Relaxed structures from a DFT study of tetrahydrofuran adsorbed on α-cristobalite SiO2(101) with 4.9 single silanols per nm²

They can include metastable forms and reference structures, such as a clean host or a free molecule. Learned potentials proposed many of the starting structures, and made any amorphous part.

A slab (C4H24O65Si32), relaxed in r2SCAN+rVV10 with the first 40 atoms held:
125
Lattice="12.8567 0 0 -2.0524 12.6918 0 0 0 29" pbc="T T F"
H 7.08 2.814 5
H 3.353 5.987 5
H -0.375 9.16 5
H 8.755 12.333 5
H 1.73 0.184 5.474
H 10.859 3.357 5.474
H 7.132 6.53 5.474
H 3.405 9.703 5.474
O 5.86 1.102 6.332
O 2.133 4.275 6.332
O 11.262 7.448 6.332
O 7.535 10.621 6.332
Si 6.589 2.542 6.355
Si 2.862 5.715 6.355
Si -0.866 8.888 6.355
Si 8.264 12.061 6.355
Si 2.254 0.294 6.843
O 9.267 0.518 6.773
Si 11.383 3.467 6.843
O 5.539 3.691 6.773
Si 7.656 6.64 6.843
O 1.812 6.864 6.773
Si 3.929 9.813 6.843
O 10.941 10.037 6.773
O 0 2.816 6.898
O 9.129 5.989 6.898
O 5.402 9.162 6.898
O 1.675 12.335 6.898
Si 5.232 0.017 7.345
O 2.383 1.84 7.29
Si 1.505 3.19 7.345
O 11.512 5.013 7.29
Si 10.634 6.363 7.345
O 7.785 8.186 7.29
Si 6.907 9.536 7.345
O 4.058 11.358 7.29
O 7.806 2.577 7.414
O 4.078 5.75 7.414
O 0.351 8.923 7.414
O 9.48 12.096 7.414
Si 9.104 1.719 7.85
O 10.408 2.672 7.866
Si 5.38 4.894 7.852
O 6.681 5.85 7.862
Si 1.65 8.064 7.854
O 2.953 9.02 7.863
Si 10.777 11.238 7.853
O -0.774 12.189 7.865
O 5.229 0.64 8.836
O 1.537 3.819 8.827
O 10.666 7.005 8.823
O 6.946 10.183 8.819
O 8.889 1.146 9.345
O 5.21 4.332 9.357
O 1.457 7.487 9.351
O 10.555 10.679 9.353
O 9.244 5.309 10.23
O 5.459 8.518 10.199
Si 6.258 9.925 10.248
Si 4.581 0.424 10.299
O 0.101 2.145 10.255
Si 0.881 3.567 10.274
Si 10.007 6.738 10.265
O 1.733 11.704 10.314
O 3.594 1.651 10.647
O -0.149 4.773 10.589
O 8.97 7.929 10.606
O 5.247 11.136 10.579
Si 9.388 1.332 10.872
Si 5.689 4.558 10.889
Si 1.928 7.698 10.888
Si 11.039 10.862 10.888
O 10.856 0.699 11.074
O 7.16 3.946 11.146
O 3.408 7.098 11.126
O -0.352 10.227 11.085
O 9.516 2.89 11.279
O 5.805 6.128 11.259
O 2.03 9.262 11.267
O -1.704 12.414 11.32
O 5.767 0.422 11.402
Si 12.392 1.122 11.38
O 2.035 3.603 11.401
Si 8.713 4.287 11.378
O 11.162 6.76 11.396
Si 4.949 7.492 11.353
O 7.409 9.916 11.386
Si 1.177 10.63 11.4
Si -0.374 5.888 11.742
Si 8.731 9.056 11.744
Si 5.026 12.239 11.745
O 8.352 0.547 11.841
Si 3.381 2.786 11.794
O 4.64 3.795 11.842
O 0.891 6.891 11.835
O 9.992 10.064 11.838
O -0.25 1.877 12.794
O 8.963 4.977 12.837
O 5.168 8.217 12.802
O 1.261 11.242 12.897
H 9.882 4.963 13.142
O -0.72 5.141 13.149
H 6.066 8.163 13.156
O 8.39 8.335 13.167
H 4.906 10.537 13.192
H 2.12 11.521 13.232
O 4.756 11.491 13.163
O 3.239 2.146 13.271
H -0.344 4.26 13.268
H 8.723 7.439 13.294
H 7.952 11.73 13.378
H 2.409 1.702 13.464
H 12.222 1.468 13.625
H 9.885 1.747 14.035
H 10.279 11.79 14.065
C 8.116 11.641 14.455
H 8.323 0.081 14.816
H 7.901 10.615 14.755
C 9.528 12.064 14.809
O 11.536 0.821 14.886
C 10.152 1.256 14.977
C 7.285 12.686 15.199
H 10.083 1.981 15.788
H 9.837 11.68 15.785
H 7.238 12.445 16.264

A slab (C4H24O65Si32), relaxed in r2SCAN+rVV10 with the first 40 atoms held:
125
Lattice="12.8567 0 0 -2.0524 12.6918 0 0 0 29" pbc="T T F"
H 7.08 2.814 5
H 3.353 5.987 5
H -0.375 9.16 5
H 8.755 12.333 5
H 1.73 0.184 5.474
H 10.859 3.357 5.474
H 7.132 6.53 5.474
H 3.405 9.703 5.474
O 5.86 1.102 6.332
O 2.133 4.275 6.332
O 11.262 7.448 6.332
O 7.535 10.621 6.332
Si 6.589 2.542 6.355
Si 2.862 5.715 6.355
Si -0.866 8.888 6.355
Si 8.264 12.061 6.355
Si 2.254 0.294 6.843
O 9.267 0.518 6.773
Si 11.383 3.467 6.843
O 5.539 3.691 6.773
Si 7.656 6.64 6.843
O 1.812 6.864 6.773
Si 3.929 9.813 6.843
O 10.941 10.037 6.773
O 0 2.816 6.898
O 9.129 5.989 6.898
O 5.402 9.162 6.898
O 1.675 12.335 6.898
Si 5.232 0.017 7.345
O 2.383 1.84 7.29
Si 1.505 3.19 7.345
O 11.512 5.013 7.29
Si 10.634 6.363 7.345
O 7.785 8.186 7.29
Si 6.907 9.536 7.345
O 4.058 11.358 7.29
O 7.806 2.577 7.414
O 4.078 5.75 7.414
O 0.351 8.923 7.414
O 9.48 12.096 7.414
Si 9.104 1.718 7.854
O 10.407 2.674 7.864
Si 5.375 4.892 7.853
O 6.681 5.843 7.866
Si 1.65 8.065 7.85
O 2.954 9.018 7.865
Si 10.781 11.24 7.853
O -0.773 12.195 7.862
O 5.272 0.661 8.821
O 1.54 3.837 8.82
O 10.632 6.981 8.838
O 6.937 10.167 8.826
O 1.44 7.497 9.348
O 8.911 1.143 9.352
O 5.148 4.33 9.352
O 10.609 10.68 9.357
O 0.055 2.172 10.201
O 1.794 11.652 10.217
Si 4.607 0.39 10.258
Si 0.855 3.58 10.25
O 9.186 5.36 10.323
Si 9.988 6.768 10.303
O 5.508 8.491 10.26
Si 6.284 9.915 10.275
O 3.566 1.579 10.59
O -0.152 4.79 10.59
O 9.003 7.998 10.648
O 5.252 11.118 10.594
Si 9.381 1.353 10.89
Si 5.633 4.508 10.887
Si 1.937 7.684 10.877
Si 11.092 10.905 10.889
O 10.86 0.752 11.127
O 7.099 3.871 11.076
O 3.406 7.053 11.082
O -0.293 10.295 11.137
O 9.483 2.917 11.272
O 5.749 6.06 11.32
O 2.064 9.243 11.286
O -1.652 12.474 11.261
O 5.758 0.415 11.394
Si 12.401 1.146 11.354
O 2.011 3.565 11.384
Si 8.625 4.282 11.402
O 11.17 6.762 11.409
Si 4.945 7.465 11.383
O 7.443 9.957 11.396
Si 1.259 10.639 11.372
Si 3.329 2.697 11.736
Si 5.026 12.236 11.744
O 8.343 0.547 11.836
O 4.59 3.706 11.839
Si -0.368 5.895 11.758
O 0.9 6.901 11.842
Si 8.785 9.134 11.792
O 10.049 10.137 11.846
O -0.242 1.871 12.804
O 5.175 8.214 12.8
O 1.501 11.348 12.823
O 8.687 4.889 12.903
H 2.415 11.321 13.145
H 3.288 1.047 13.25
H 0.656 1.826 13.159
O 2.993 1.961 13.152
H -0.524 4.19 13.192
O -0.623 5.15 13.179
H 9.527 5.222 13.232
O 4.676 11.498 13.155
O 8.622 8.492 13.267
H 5.05 10.617 13.284
H 2.806 5.282 13.36
H 7.76 8.111 13.46
H 4.86 7.764 13.639
H 5.529 5.511 14.111
H 2.526 7.568 14.095
C 2.682 5.399 14.439
H 1.691 5.039 14.709
H 4.063 3.727 14.796
C 2.897 6.848 14.827
O 4.336 7.008 14.915
C 4.96 5.699 15.027
C 3.819 4.71 15.194
H 2.464 7.079 15.805
H 5.65 5.729 15.872
H 3.558 4.601 16.25

A slab (C4H24O65Si32), relaxed in r2SCAN+rVV10 with the first 40 atoms held:
125
Lattice="12.8567 0 0 -2.0524 12.6918 0 0 0 29" pbc="T T F"
H 7.08 2.814 5
H 3.353 5.987 5
H -0.375 9.16 5
H 8.755 12.333 5
H 1.73 0.184 5.474
H 10.859 3.357 5.474
H 7.132 6.53 5.474
H 3.405 9.703 5.474
O 5.86 1.102 6.332
O 2.133 4.275 6.332
O 11.262 7.448 6.332
O 7.535 10.621 6.332
Si 6.589 2.542 6.355
Si 2.862 5.715 6.355
Si -0.866 8.888 6.355
Si 8.264 12.061 6.355
Si 2.254 0.294 6.843
O 9.267 0.518 6.773
Si 11.383 3.467 6.843
O 5.539 3.691 6.773
Si 7.656 6.64 6.843
O 1.812 6.864 6.773
Si 3.929 9.813 6.843
O 10.941 10.037 6.773
O 0 2.816 6.898
O 9.129 5.989 6.898
O 5.402 9.162 6.898
O 1.675 12.335 6.898
Si 5.232 0.017 7.345
O 2.383 1.84 7.29
Si 1.505 3.19 7.345
O 11.512 5.013 7.29
Si 10.634 6.363 7.345
O 7.785 8.186 7.29
Si 6.907 9.536 7.345
O 4.058 11.358 7.29
O 7.806 2.577 7.414
O 4.078 5.75 7.414
O 0.351 8.923 7.414
O 9.48 12.096 7.414
Si 10.774 11.238 7.849
Si 9.107 1.72 7.85
O 10.408 2.677 7.862
Si 5.377 4.89 7.853
O 6.679 5.846 7.864
Si 1.651 8.067 7.856
O 2.955 9.018 7.864
O -0.774 12.187 7.865
O 5.28 0.637 8.832
O 1.536 3.827 8.826
O 10.669 7.005 8.822
O 6.906 10.168 8.83
O 5.181 4.3 9.345
O 10.521 10.671 9.339
O 8.933 1.154 9.351
O 1.46 7.524 9.37
O 0.094 2.143 10.232
O 9.184 5.344 10.208
O 1.737 11.664 10.212
Si 4.604 0.373 10.269
Si 0.875 3.562 10.267
Si 9.985 6.751 10.255
O 5.472 8.519 10.287
Si 6.256 9.94 10.288
O 3.585 1.591 10.578
O -0.144 4.768 10.609
O 8.974 7.959 10.591
O 5.252 11.15 10.643
Si 9.402 1.378 10.885
Si 5.651 4.505 10.882
Si 1.915 7.719 10.913
Si 11.037 10.851 10.861
O -0.349 10.21 10.995
O 10.87 0.761 11.146
O 7.132 3.913 11.124
O 5.751 6.073 11.246
O 3.385 7.108 11.166
O 9.53 2.948 11.253
Si 1.161 10.654 11.346
O -1.677 12.409 11.267
O 5.731 0.369 11.425
Si 12.422 1.11 11.374
O 2.033 3.569 11.397
Si 8.674 4.31 11.354
O 11.138 6.742 11.392
Si 4.942 7.46 11.397
O 2.012 9.275 11.351
O 7.438 9.946 11.392
Si 3.354 2.694 11.739
Si -0.391 5.892 11.749
Si 8.745 9.071 11.749
O 8.335 0.63 11.826
O 4.614 3.706 11.835
O 0.864 6.91 11.846
O 10.02 10.063 11.843
Si 5.051 12.274 11.804
O -0.19 1.804 12.833
O 8.888 5.022 12.81
O 1.262 11.419 12.774
O 5.141 8.076 12.888
O 3.026 1.926 13.14
H 3.28 0.993 13.172
H 0.722 1.766 13.155
H 9.789 4.975 13.16
O -0.718 5.165 13.171
H 8.664 7.397 13.231
H 6.045 8.274 13.165
O 8.414 8.326 13.159
H -0.407 4.258 13.277
O 4.978 11.634 13.279
H 1.847 10.999 13.452
H 4.309 10.965 13.495
H 3.06 8.227 13.96
H 1.399 8.774 14.334
O 2.884 10.22 14.469
C 2.452 8.834 14.626
H 2.559 11.826 15.73
C 3.024 10.84 15.777
H 4.092 10.96 15.978
C 2.649 8.527 16.098
H 3.682 8.225 16.284
H 1.989 7.732 16.443
C 2.362 9.88 16.748
H 1.285 10.061 16.79
H 2.767 9.971 17.756

A slab (C4H24O65Si32), relaxed in r2SCAN+rVV10 with the first 40 atoms held:
125
Lattice="12.8567 0 0 -2.0524 12.6918 0 0 0 29" pbc="T T F"
H 7.08 2.814 5
H 3.353 5.987 5
H -0.375 9.16 5
H 8.755 12.333 5
H 1.73 0.184 5.474
H 10.859 3.357 5.474
H 7.132 6.53 5.474
H 3.405 9.703 5.474
O 5.86 1.102 6.332
O 2.133 4.275 6.332
O 11.262 7.448 6.332
O 7.535 10.621 6.332
Si 6.589 2.542 6.355
Si 2.862 5.715 6.355
Si -0.866 8.888 6.355
Si 8.264 12.061 6.355
Si 2.254 0.294 6.843
O 9.267 0.518 6.773
Si 11.383 3.467 6.843
O 5.539 3.691 6.773
Si 7.656 6.64 6.843
O 1.812 6.864 6.773
Si 3.929 9.813 6.843
O 10.941 10.037 6.773
O 0 2.816 6.898
O 9.129 5.989 6.898
O 5.402 9.162 6.898
O 1.675 12.335 6.898
Si 5.232 0.017 7.345
O 2.383 1.84 7.29
Si 1.505 3.19 7.345
O 11.512 5.013 7.29
Si 10.634 6.363 7.345
O 7.785 8.186 7.29
Si 6.907 9.536 7.345
O 4.058 11.358 7.29
O 7.806 2.577 7.414
O 4.078 5.75 7.414
O 0.351 8.923 7.414
O 9.48 12.096 7.414
Si 9.106 1.72 7.855
O 10.408 2.674 7.864
Si 5.377 4.892 7.854
O 6.68 5.847 7.863
Si 1.647 8.064 7.852
O 2.953 9.017 7.865
Si 10.782 11.238 7.853
O -0.775 12.197 7.863
O 5.247 0.676 8.812
O 1.528 3.834 8.822
O 10.671 7.007 8.819
O 6.906 10.15 8.844
O 1.421 7.487 9.342
O 8.923 1.16 9.362
O 5.184 4.322 9.354
O 10.61 10.669 9.355
Si 4.572 0.428 10.248
O 0.046 2.189 10.233
O 9.171 5.366 10.217
Si 9.976 6.773 10.247
O 1.764 11.687 10.232
Si 0.843 3.6 10.258
O 5.446 8.544 10.339
Si 6.26 9.942 10.309
O 3.533 1.622 10.576
O -0.171 4.811 10.583
O 8.971 7.997 10.551
O 5.281 11.181 10.652
Si 9.384 1.392 10.9
Si 5.64 4.539 10.894
Si 1.911 7.686 10.874
Si 11.076 10.896 10.891
O 7.116 3.937 11.145
O 3.369 7.035 11.073
O 10.851 0.779 11.176
O 2.05 9.252 11.244
O -0.308 10.302 11.166
O 9.502 2.962 11.262
O 5.746 6.1 11.281
O -1.679 12.466 11.255
O 5.74 0.487 11.36
Si 12.403 1.152 11.38
O 1.995 3.609 11.395
Si 8.659 4.335 11.365
O 11.12 6.78 11.389
Si 4.887 7.465 11.42
O 7.432 9.928 11.432
Si 1.252 10.648 11.377
Si 3.318 2.739 11.732
Si -0.411 5.922 11.74
Si 8.779 9.078 11.745
O 4.59 3.73 11.828
O 0.853 6.924 11.836
O 10.013 10.122 11.832
Si 4.998 12.324 11.772
O 8.331 0.625 11.86
O -0.204 1.836 12.842
O 8.881 5.049 12.818
O 1.522 11.331 12.833
O 4.944 8.055 12.92
H 0.714 1.814 13.15
O 2.969 2 13.144
H 9.792 5.047 13.144
O -0.762 5.181 13.149
H 8.591 7.344 13.145
H 2.448 11.323 13.124
O 8.619 8.308 13.163
H 5.666 8.619 13.235
O 4.591 11.683 13.198
H 3.343 1.123 13.286
H -0.41 4.294 13.282
H 5.193 11.023 13.627
H 7.487 11.543 13.82
O 6.215 10.042 14.431
H 8.27 10.19 14.678
C 7.401 10.851 14.659
C 5.603 9.718 15.713
H 4.592 10.135 15.704
H 5.538 8.633 15.793
H 6.466 12.35 15.887
C 7.152 11.507 16.001
H 8.07 11.863 16.467
C 6.486 10.366 16.772
H 7.242 9.66 17.122
H 5.91 10.704 17.633
